Relaxed structures: I41/amd Sn(110) on P63/mmc Mg(0001)

8 cells of Sn(110) on 12 of Mg(0001), with [001] along [11-20]; the film is strained by −1.1% and −1.4% in the plane and +1.0% along its normal. The learned potential PET-MAD placed the film on the substrate, for up to three pairs of terminations. DFT then relaxed up to 6 Å on each side of the interface, with the rest of the substrate held and the rest of the film rigid, and the same atoms of each slab alone.

The interface (Mg60Sn48), relaxed in r2SCAN+rVV10:
108
Lattice="-6.2835 0 0 0 -16.3251 0 0 0 38.4" pbc="T T F"
Mg -4.713 -15.418 7.636
Mg -1.571 -15.418 7.636
Mg -3.142 -12.697 7.636
Mg 0 -12.697 7.636
Mg -4.713 -9.976 7.636
Mg -1.571 -9.976 7.636
Mg -3.142 -7.255 7.636
Mg 0 -7.255 7.636
Mg -4.713 -4.534 7.636
Mg -1.571 -4.534 7.636
Mg -3.142 -1.814 7.636
Mg 0 -1.814 7.636
Mg -6.282 -14.512 10.252
Mg -3.14 -14.512 10.252
Mg -4.711 -11.791 10.252
Mg -1.57 -11.791 10.252
Mg -6.282 -9.07 10.252
Mg -3.14 -9.07 10.252
Mg -4.711 -6.35 10.252
Mg -1.57 -6.35 10.252
Mg -6.282 -3.629 10.252
Mg -3.14 -3.629 10.252
Mg -4.711 -0.908 10.252
Mg -1.57 -0.908 10.252
Mg -4.713 -15.418 12.849
Mg -1.571 -15.418 12.849
Mg -3.142 -12.697 12.849
Mg 0 -12.697 12.849
Mg -4.713 -9.976 12.849
Mg -1.571 -9.976 12.849
Mg -3.142 -7.256 12.849
Mg 0 -7.256 12.849
Mg -4.713 -4.535 12.849
Mg -1.571 -4.535 12.849
Mg -3.142 -1.814 12.849
Mg 0 -1.814 12.849
Mg -6.233 -14.518 15.409
Mg -3.092 -14.518 15.409
Mg -4.648 -11.783 15.416
Mg -1.506 -11.783 15.416
Mg -4.764 -6.348 15.418
Mg -1.623 -6.348 15.418
Mg -3.216 -3.61 15.425
Mg -0.074 -3.61 15.424
Mg -6.268 -9.077 15.462
Mg -3.126 -9.077 15.462
Mg -4.741 -0.923 15.494
Mg -1.6 -0.923 15.494
Mg -6.088 -12.748 17.937
Mg -2.946 -12.748 17.937
Mg -4.91 -4.571 17.929
Mg -1.768 -4.571 17.929
Mg -4.506 -15.406 17.958
Mg -1.364 -15.406 17.958
Mg -4.703 -9.988 18.039
Mg -1.561 -9.988 18.039
Mg -3.327 -7.226 17.976
Mg -0.185 -7.226 17.976
Mg -3.152 -1.834 18.155
Mg -0.01 -1.834 18.154
Sn -5.846 -16.094 20.429
Sn -2.705 -16.093 20.429
Sn -4.309 -11.933 20.386
Sn -1.168 -11.933 20.385
Sn -5.109 -8.111 20.413
Sn -1.967 -8.111 20.413
Sn -3.552 -3.969 20.404
Sn -0.411 -3.969 20.404
Sn -4.767 -14.078 22.424
Sn -1.625 -14.078 22.425
Sn -4.607 -5.973 22.436
Sn -1.465 -5.973 22.436
Sn -6.277 -10.029 22.488
Sn -3.135 -10.029 22.489
Sn -6.27 -1.873 22.457
Sn -3.128 -1.873 22.456
Sn -3.982 -16.136 24.547
Sn -0.84 -16.136 24.548
Sn -5.502 -12.079 24.581
Sn -2.361 -12.079 24.581
Sn -3.9 -7.98 24.581
Sn -0.758 -7.98 24.581
Sn -5.428 -3.926 24.555
Sn -2.287 -3.926 24.554
Sn -6.27 -14.112 26.636
Sn -3.128 -14.112 26.636
Sn -4.699 -10.031 26.636
Sn -1.558 -10.031 26.636
Sn -6.27 -5.949 26.636
Sn -3.128 -5.949 26.636
Sn -4.699 -1.868 26.636
Sn -1.558 -1.868 26.636
Sn -5.486 -16.152 28.787
Sn -2.344 -16.152 28.787
Sn -3.915 -12.071 28.787
Sn -0.773 -12.071 28.787
Sn -5.486 -7.99 28.787
Sn -2.344 -7.99 28.787
Sn -3.915 -3.908 28.787
Sn -0.773 -3.908 28.787
Sn -4.693 -14.114 30.804
Sn -1.551 -14.114 30.804
Sn -6.264 -10.033 30.804
Sn -3.122 -10.033 30.804
Sn -4.693 -5.952 30.804
Sn -1.551 -5.952 30.804
Sn -6.264 -1.871 30.804
Sn -3.122 -1.871 30.804

The strained slab of I41/amd Sn(110) alone (Sn48), relaxed in r2SCAN+rVV10:
48
Lattice="-6.2835 0 0 0 -16.3251 0 0 0 24" pbc="T T F"
Sn -6.1 -15.828 6.774
Sn -2.958 -15.828 6.774
Sn -4.522 -11.747 6.774
Sn -1.38 -11.75 6.775
Sn -6.096 -7.667 6.774
Sn -2.955 -7.668 6.776
Sn -4.529 -3.584 6.775
Sn -1.387 -3.585 6.774
Sn -4.658 -13.966 8.719
Sn -1.516 -13.968 8.72
Sn -6.22 -9.886 8.72
Sn -3.078 -9.887 8.721
Sn -4.653 -5.805 8.72
Sn -1.511 -5.805 8.72
Sn -6.225 -1.723 8.719
Sn -3.083 -1.723 8.719
Sn -4.342 -16.024 10.95
Sn -1.2 -16.024 10.95
Sn -5.908 -11.943 10.951
Sn -2.766 -11.944 10.951
Sn -4.342 -7.862 10.951
Sn -1.201 -7.861 10.951
Sn -5.914 -3.78 10.951
Sn -2.772 -3.78 10.951
Sn -6.27 -14.112 13.014
Sn -3.128 -14.112 13.014
Sn -4.699 -10.031 13.014
Sn -1.557 -10.031 13.014
Sn -6.27 -5.95 13.014
Sn -3.128 -5.95 13.014
Sn -4.699 -1.868 13.014
Sn -1.557 -1.868 13.014
Sn -5.485 -16.152 15.165
Sn -2.343 -16.152 15.165
Sn -3.914 -12.071 15.165
Sn -0.772 -12.071 15.165
Sn -5.485 -7.99 15.165
Sn -2.343 -7.99 15.165
Sn -3.914 -3.909 15.165
Sn -0.772 -3.909 15.165
Sn -4.692 -14.114 17.182
Sn -1.55 -14.114 17.182
Sn -6.263 -10.033 17.182
Sn -3.121 -10.033 17.182
Sn -4.692 -5.952 17.182
Sn -1.55 -5.952 17.182
Sn -6.263 -1.871 17.182
Sn -3.121 -1.871 17.182
